Relaxed surfaces of CdMgP4 (Pc)

Miller indices refer to the conventional cell with roughly a = 5.2 Å, b = 5.4 Å, c = 9.8 Å, beta = 90.2°. A slab's termination, or an adsorbate's site, needn't be the most stable one. Unless it was free, the lattice is the bulk crystal's, which may come from another functional.

A (001) slab (4 Cd, 4 Mg and 16 P atoms), relaxed in r2SCAN with the first 12 atoms held:
24
Lattice="5.2115 0 0 0 5.408 0 0 0 32.2047" pbc="T T F"
Mg 3.972 3.54 12.138
P 0.542 1.694 12.42
P 4.721 0.15 13.544
P 2.135 2.6 13.658
P 3.158 1.077 14.81
Cd 1.355 4.624 15.119
Mg 3.97 1.868 17.086
P 0.54 3.714 17.368
P 4.719 5.258 18.492
P 2.133 2.808 18.606
P 3.156 4.331 19.758
Cd 1.352 0.784 20.067
P 0.677 3.894 7.291
Mg 4.199 2.066 7.66
P 4.747 5.217 8.584
P 2.058 2.848 8.689
P 3.156 4.318 9.858
Cd 1.36 0.779 10.17
Mg 3.988 3.561 22.038
P 0.542 1.707 22.312
P 4.654 0.212 23.444
P 2.174 2.561 23.555
Cd 1.559 4.765 24.604
P 3.275 1.229 24.876

A (010) slab (4 Cd, 4 Mg and 16 P atoms), relaxed in r2SCAN with the first 10 atoms held:
24
Lattice="5.2115 0 0 0.0041 9.8959 0 0 0 24.9882" pbc="T T F"
Cd 1.361 3.444 10.574
P 3.167 8.701 10.867
P 0.546 1.195 11.485
Mg 3.978 6.425 11.658
P 2.144 9.853 12.39
P 2.142 4.905 12.598
Mg 3.976 1.477 13.33
P 0.548 6.142 13.504
P 3.165 3.753 14.121
Cd 1.363 8.392 14.414
P 1.793 4.634 7.037
P 0.353 6.074 7.92
Mg 0.052 2.978 7.953
P 2.986 3.7 8.631
Cd 1.185 8.043 9.316
P 4.601 5.023 9.593
P 4.74 0.134 9.852
P 4.742 5.081 15.136
P 4.599 0.075 15.396
Cd 1.183 3.095 15.673
P 2.988 8.648 16.357
Mg 0.054 7.926 17.036
P 0.351 1.126 17.068
P 1.795 9.582 17.952

A (102) slab (6 Cd, 6 Mg and 24 P atoms), relaxed in r2SCAN with the first 12 atoms held:
36
Lattice="5.408 0 0 0 14.3754 0 0 0 23.2526" pbc="T T F"
P 2.808 1.885 10.778
P 2.6 9.073 10.778
Mg 3.54 6.694 10.939
Mg 1.868 13.882 10.939
Cd 0.784 3.457 11.299
Cd 4.624 10.645 11.299
P 4.331 1.936 12.317
P 1.077 9.124 12.317
P 1.694 5.597 12.37
P 3.714 12.784 12.37
P 0.15 7.119 12.475
P 5.258 14.307 12.475
P 3.032 5.817 6.88
P 2.376 13.005 6.88
Mg 2.032 3.702 7.676
Mg 3.376 10.89 7.676
Cd 1.061 6.905 8.054
Cd 4.347 14.093 8.054
P 4.267 5.745 8.71
P 1.141 12.933 8.71
P 3.742 2.158 8.776
P 1.666 9.346 8.776
P 5.224 3.75 8.898
P 0.184 10.937 8.898
P 2.646 5.298 14.349
P 2.762 12.486 14.349
Mg 3.503 2.92 14.539
Mg 1.905 10.108 14.539
Cd 4.693 6.79 14.894
Cd 0.715 13.978 14.894
P 1.606 1.804 15.725
P 3.802 8.991 15.725
P 0.261 3.326 15.907
P 1.112 5.298 15.887
P 5.147 10.514 15.907
P 4.296 12.486 15.887

A (10-2) slab (6 Cd, 6 Mg and 24 P atoms), relaxed in r2SCAN with the first 12 atoms held:
36
Lattice="5.408 0 0 0 14.3695 0 0 0 23.2836" pbc="T T F"
P 5.258 6.784 10.779
P 0.15 13.968 10.779
Cd 4.624 2.021 10.908
Cd 0.784 9.205 10.908
Mg 1.868 5.272 11.283
Mg 3.54 12.457 11.283
P 3.714 6.758 12.305
P 1.694 13.943 12.305
P 1.077 3.116 12.374
P 4.331 10.301 12.374
P 2.6 1.581 12.505
P 2.808 8.766 12.505
P 4.986 2.853 6.876
P 0.422 10.037 6.876
Cd 0.682 4.975 7.607
Cd 4.726 12.16 7.607
Mg 1.522 1.732 8.017
Mg 3.886 8.917 8.017
P 3.72 2.898 8.683
P 1.688 10.083 8.683
P 4.326 6.498 8.771
P 1.082 13.683 8.771
P 2.84 4.92 8.94
P 2.568 12.104 8.94
P 0.099 3.335 14.366
Cd 4.69 5.77 14.45
P 5.309 10.519 14.366
Cd 0.718 12.955 14.45
Mg 3.452 1.923 14.892
Mg 1.956 9.108 14.892
P 1.223 6.829 15.625
P 4.185 14.013 15.625
P 1.634 3.362 15.897
P 3.774 10.547 15.897
P 2.521 5.308 16.036
P 2.887 12.493 16.036
